Relaxed surfaces of IrTh3O4H4 (Amm2)

Miller indices refer to the conventional cell with roughly a = 8.9 Å, b = 5.6 Å, c = 5.6 Å. A slab's termination, or an adsorbate's site, needn't be the most stable one. Unless it was free, the lattice is the bulk crystal's, which may come from another functional.

A (100) slab (16 H, 4 Ir, 16 O and 12 Th atoms), relaxed in r2SCAN:
48
Lattice="3.943 0 0 0.0042 7.8861 0 0 0 34.2354" pbc="T T F"
H 1.983 3.981 8.041
H 0.011 2.296 8.085
H 0.012 5.664 8.087
Ir 0.012 3.98 8.214
H 1.989 0.041 8.502
Th 1.983 2.111 9.651
Th 1.984 5.856 9.651
O 1.981 0.04 11.035
O 0.01 1.987 11.024
O 0.012 5.981 11.018
O 1.983 3.985 11.156
Th 0.01 0.041 12.391
Th 0.011 3.983 12.446
O 1.983 0.043 13.847
O 0.01 2.015 13.844
O 0.013 5.953 13.832
O 1.981 3.982 13.889
Th 1.98 1.997 15.193
Th 1.983 5.969 15.19
H 0.02 0.034 15.453
H 0.009 4.002 15.479
Ir 0.053 0.014 17.098
H 1.892 0.037 17.106
H 0.008 2.196 17.117
H 2.077 4 17.119
Ir 3.921 3.998 17.126
H 0.013 5.9 17.114
H 0.018 0.035 18.744
H 0.006 4.003 18.771
Th 1.978 2.017 19.033
Th 1.981 5.957 19.036
O 1.981 0.046 20.34
O 0.009 2.009 20.381
O 1.979 3.985 20.373
O 0.011 5.965 20.393
Th 0.008 0.044 21.786
Th 0.009 3.987 21.829
O 1.979 0.044 23.071
O 0.008 2.041 23.202
O 1.981 3.986 23.188
O 0.01 5.932 23.204
Th 1.979 1.918 24.574
Th 1.982 6.056 24.575
H 1.976 3.987 25.723
Ir 0.007 0.044 26.01
H 0.007 1.728 26.137
H 0.011 6.246 26.14
H 1.978 0.044 26.183

A (100) slab (8 H, 2 Ir, 8 O and 6 Th atoms), relaxed in r2SCAN with the first 12 atoms held:
24
Lattice="3.943 0 0 -0.0021 3.943 0 0 0 33.991" pbc="T T F"
Th 1.978 1.964 13.339
H 0.015 3.926 13.584
Ir 3.935 0.008 15.228
H 0.023 1.847 15.228
H 2.094 3.919 15.228
H 0.015 3.926 16.873
Th 1.978 1.964 17.118
O 0.008 1.962 18.486
O 1.979 3.934 18.486
Th 0.007 3.934 19.882
O 0.008 1.962 21.278
O 1.979 3.934 21.278
Th 1.979 1.963 7.859
O 0.008 1.963 9.173
O 1.978 3.934 9.173
Th 0.007 3.934 10.58
O 0.008 1.963 11.969
O 1.978 3.934 11.969
Th 1.976 1.966 22.709
H 0.104 3.837 22.776
Ir 3.837 0.106 24.428
H 2.017 0.082 24.512
H 3.86 1.926 24.512
H 3.707 0.236 26.036
